Relaxed structures: P63/mmc Zr(10-11) on R-3c Zr3O(11-23)

3 cells of Zr(10-11) on 1 of Zr3O(11-23), with [2-1-1-3] along [01-1-1]; the film is strained by +0.8% and +0.7% in the plane and −0.7% along its normal. The learned potential PET-MAD placed the film on the substrate, for up to three pairs of terminations. DFT then relaxed up to 6 Å on each side of the interface, with the rest of the substrate held and the rest of the film rigid, and the same atoms of each slab alone.

The interface (10 O and 60 Zr atoms), relaxed in r2SCAN+rVV10:
70
Lattice="6.1197 0 0 2.6023 9.4223 0 0 0 35.84" pbc="T T F"
Zr 2.813 0.927 6.808
O 1.755 2.928 6.758
Zr 3.65 4.045 6.832
Zr 4.544 7.197 6.756
Zr 5.885 1.778 7.136
Zr 7.569 8.056 7.087
Zr 6.72 4.843 7.165
O 4.76 5.437 8.139
Zr 1.923 2.804 9.138
Zr 2.806 6.038 9.113
Zr 3.64 9.138 9.175
O 7.798 8.008 9.347
Zr 5.863 6.83 9.515
Zr 4.094 0.512 9.592
Zr 4.986 3.738 9.584
O 2.139 1.093 10.609
Zr 6.321 1.675 11.607
Zr 8.036 7.882 11.607
Zr 7.148 4.787 11.666
O 5.205 3.633 11.834
Zr 3.261 2.48 12.001
Zr 4.088 5.592 12.06
Zr 4.976 8.807 12.06
O 2.148 6.172 13.065
Zr 4.542 0.443 14.144
Zr 5.442 3.531 14.077
Zr 6.327 6.748 14.079
O 5.207 8.7 14.306
Zr 1.481 1.232 14.541
Zr 2.377 4.461 14.524
Zr 3.264 7.551 14.47
O 5.658 1.825 15.554
Zr 3.713 2.401 16.549
Zr 4.528 5.521 16.628
Zr 5.425 8.608 16.553
O 2.595 4.348 16.768
Zr 6.772 3.21 16.94
Zr 5.903 0.078 16.992
Zr 7.589 6.304 17.017
O 5.66 6.915 18.013
Zr 1.943 1.174 19.035
Zr 2.821 4.287 19.031
Zr 3.691 7.447 19.028
Zr 5.014 1.991 19.475
Zr 5.873 5.154 19.461
Zr 6.743 8.268 19.468
Zr 1.1 3.081 21.501
Zr 1.951 6.23 21.49
Zr 2.825 9.371 21.497
Zr 3.273 0.782 21.925
Zr 4.147 3.921 21.928
Zr 5.021 7.061 21.936
Zr 5.468 1.865 23.941
Zr 6.335 5.006 23.941
Zr 7.202 8.146 23.941
Zr 2.398 2.714 24.367
Zr 3.265 5.855 24.367
Zr 4.133 8.996 24.367
Zr 3.754 0.641 26.357
Zr 4.621 3.781 26.357
Zr 5.489 6.922 26.357
Zr 0.669 1.521 26.871
Zr 1.536 4.662 26.871
Zr 2.404 7.802 26.871
Zr 3.047 2.535 28.708
Zr 3.915 5.676 28.708
Zr 4.782 8.816 28.708
Zr 5.138 0.285 29.124
Zr 6.006 3.425 29.124
Zr 6.873 6.566 29.124

The slab of R-3c Zr3O(11-23) alone (10 O and 30 Zr atoms), relaxed in r2SCAN+rVV10:
40
Lattice="6.1197 0 0 2.6023 9.4223 0 0 0 25.6" pbc="T T F"
Zr 2.813 0.927 7.342
O 1.755 2.928 7.292
Zr 4.544 7.197 7.291
Zr 3.65 4.045 7.366
Zr 7.569 8.056 7.621
Zr 5.885 1.778 7.671
Zr 6.72 4.843 7.699
O 4.76 5.437 8.673
Zr 2.806 6.038 9.647
Zr 1.923 2.804 9.672
Zr 3.64 9.138 9.71
O 7.798 8.008 9.882
Zr 5.863 6.83 10.049
Zr 4.094 0.512 10.126
Zr 4.986 3.738 10.119
O 2.139 1.093 11.143
Zr 6.321 1.675 12.142
Zr 8.036 7.882 12.142
Zr 7.148 4.787 12.2
O 5.205 3.633 12.368
Zr 3.261 2.48 12.535
Zr 4.088 5.592 12.594
Zr 4.976 8.807 12.594
O 2.151 6.156 13.61
Zr 5.425 3.556 14.625
Zr 6.349 6.738 14.62
Zr 4.52 0.452 14.658
O 5.204 8.69 14.858
Zr 1.468 1.214 15.059
Zr 2.384 4.407 15.064
Zr 3.268 7.533 15.072
O 5.63 1.818 16.061
Zr 3.733 2.415 17.041
Zr 5.439 8.536 17.116
Zr 4.477 5.485 17.292
Zr 8.456 9.404 17.332
Zr 6.769 3.122 17.392
O 2.569 4.249 17.489
Zr 7.455 6.14 17.525
O 5.678 6.854 18.307

The strained slab of P63/mmc Zr(10-11) alone (30 Zr atoms), relaxed in r2SCAN+rVV10:
30
Lattice="6.1197 0 0 2.6023 9.4223 0 0 0 23.04" pbc="T T F"
Zr 1.938 1.181 6.532
Zr 2.806 4.322 6.533
Zr 3.673 7.463 6.532
Zr 4.933 2.048 6.959
Zr 5.801 5.188 6.958
Zr 6.667 8.329 6.959
Zr 1.161 3.086 8.825
Zr 2.028 6.226 8.825
Zr 2.896 9.367 8.825
Zr 3.323 0.805 9.292
Zr 4.191 3.946 9.292
Zr 5.058 7.087 9.291
Zr 5.498 1.892 11.303
Zr 6.365 5.032 11.303
Zr 7.233 8.173 11.303
Zr 2.428 2.741 11.73
Zr 3.295 5.882 11.73
Zr 4.163 9.023 11.73
Zr 3.784 0.667 13.72
Zr 4.651 3.808 13.72
Zr 5.519 6.949 13.72
Zr 0.699 1.548 14.234
Zr 1.567 4.688 14.234
Zr 2.434 7.829 14.234
Zr 3.078 2.562 16.071
Zr 3.945 5.702 16.071
Zr 4.812 8.843 16.071
Zr 5.169 0.311 16.487
Zr 6.036 3.452 16.487
Zr 6.904 6.593 16.487

The interface (10 O and 60 Zr atoms), relaxed in r2SCAN+rVV10:
70
Lattice="6.1197 0 0 2.6023 9.4223 0 0 0 38.4" pbc="T T F"
O 4.77 5.484 7.61
Zr 2.963 6.125 8.414
O 7.891 8.027 8.456
Zr 1.946 2.918 8.571
Zr 3.64 9.191 8.57
Zr 5.971 6.819 8.686
Zr 5.023 3.783 8.8
Zr 4.125 0.511 8.887
O 2.185 1.105 9.872
Zr 6.346 1.697 10.86
Zr 7.129 4.821 10.88
Zr 8.025 7.905 10.863
O 5.205 3.648 11.078
Zr 3.285 2.468 11.254
Zr 4.078 5.586 11.31
Zr 4.993 8.784 11.293
O 2.137 6.167 12.311
Zr 5.433 3.53 13.328
Zr 6.321 6.745 13.328
Zr 4.545 0.435 13.386
O 5.205 8.704 13.554
Zr 3.261 7.55 13.721
Zr 1.486 1.24 13.78
Zr 2.373 4.455 13.78
O 5.665 1.824 14.786
Zr 3.722 2.402 15.803
Zr 5.44 8.601 15.794
Zr 4.54 5.507 15.876
O 2.597 4.343 16.031
Zr 6.772 3.207 16.184
Zr 5.888 0.118 16.251
Zr 7.598 6.301 16.259
O 5.661 6.899 17.273
Zr 1.963 1.146 18.316
Zr 2.828 4.29 18.295
Zr 3.719 7.482 18.264
O 6.11 0.002 18.5
Zr 5.014 1.99 18.697
Zr 5.872 5.151 18.716
Zr 6.776 8.277 18.664
Zr 1.116 3.08 20.771
Zr 1.953 6.214 20.755
Zr 2.834 9.372 20.753
Zr 3.254 0.785 21.173
Zr 4.153 3.917 21.181
Zr 4.998 7.058 21.178
Zr 5.484 1.854 23.21
Zr 6.346 5.012 23.207
Zr 7.225 8.142 23.201
Zr 2.409 2.704 23.638
Zr 3.267 5.844 23.63
Zr 4.145 8.984 23.637
Zr 3.733 0.645 25.646
Zr 4.6 3.786 25.646
Zr 5.467 6.927 25.646
Zr 0.663 1.495 26.072
Zr 1.53 4.636 26.072
Zr 2.397 7.776 26.072
Zr 2.886 2.562 28.062
Zr 3.754 5.702 28.062
Zr 4.621 8.843 28.062
Zr 5.054 0.301 28.576
Zr 5.921 3.442 28.576
Zr 6.788 6.583 28.576
Zr 1.312 1.315 30.413
Zr 2.18 4.456 30.413
Zr 3.047 7.597 30.413
Zr 4.271 2.206 30.829
Zr 5.138 5.346 30.829
Zr 6.006 8.487 30.829

The slab of R-3c Zr3O(11-23) alone (10 O and 30 Zr atoms), relaxed in r2SCAN+rVV10:
40
Lattice="6.1197 0 0 2.6023 9.4223 0 0 0 25.6" pbc="T T F"
O 4.77 5.484 7.284
Zr 2.963 6.125 8.088
O 7.891 8.027 8.129
Zr 1.946 2.918 8.245
Zr 3.64 9.191 8.244
Zr 5.971 6.819 8.36
Zr 5.023 3.783 8.474
Zr 4.125 0.511 8.561
O 2.185 1.105 9.546
Zr 6.346 1.697 10.534
Zr 8.025 7.905 10.537
Zr 7.129 4.821 10.554
O 5.205 3.648 10.752
Zr 3.285 2.468 10.928
Zr 4.078 5.586 10.984
Zr 4.993 8.784 10.967
O 2.137 6.167 11.985
Zr 5.433 3.53 13.002
Zr 6.321 6.745 13.002
Zr 4.545 0.435 13.06
O 5.205 8.704 13.228
Zr 3.261 7.55 13.395
Zr 1.486 1.24 13.454
Zr 2.373 4.455 13.454
O 5.666 1.826 14.447
Zr 3.719 2.397 15.457
Zr 5.429 8.583 15.468
Zr 4.554 5.508 15.561
O 2.609 4.341 15.716
Zr 5.875 0.12 15.93
Zr 6.749 3.221 15.89
Zr 7.621 6.313 15.949
O 5.659 6.907 16.948
Zr 1.986 1.085 17.876
Zr 2.892 4.29 17.946
Zr 3.732 7.516 17.913
Zr 5.039 2.006 18.235
Zr 5.868 5.17 18.336
Zr 6.777 8.282 18.261
O 8.704 9.42 18.334
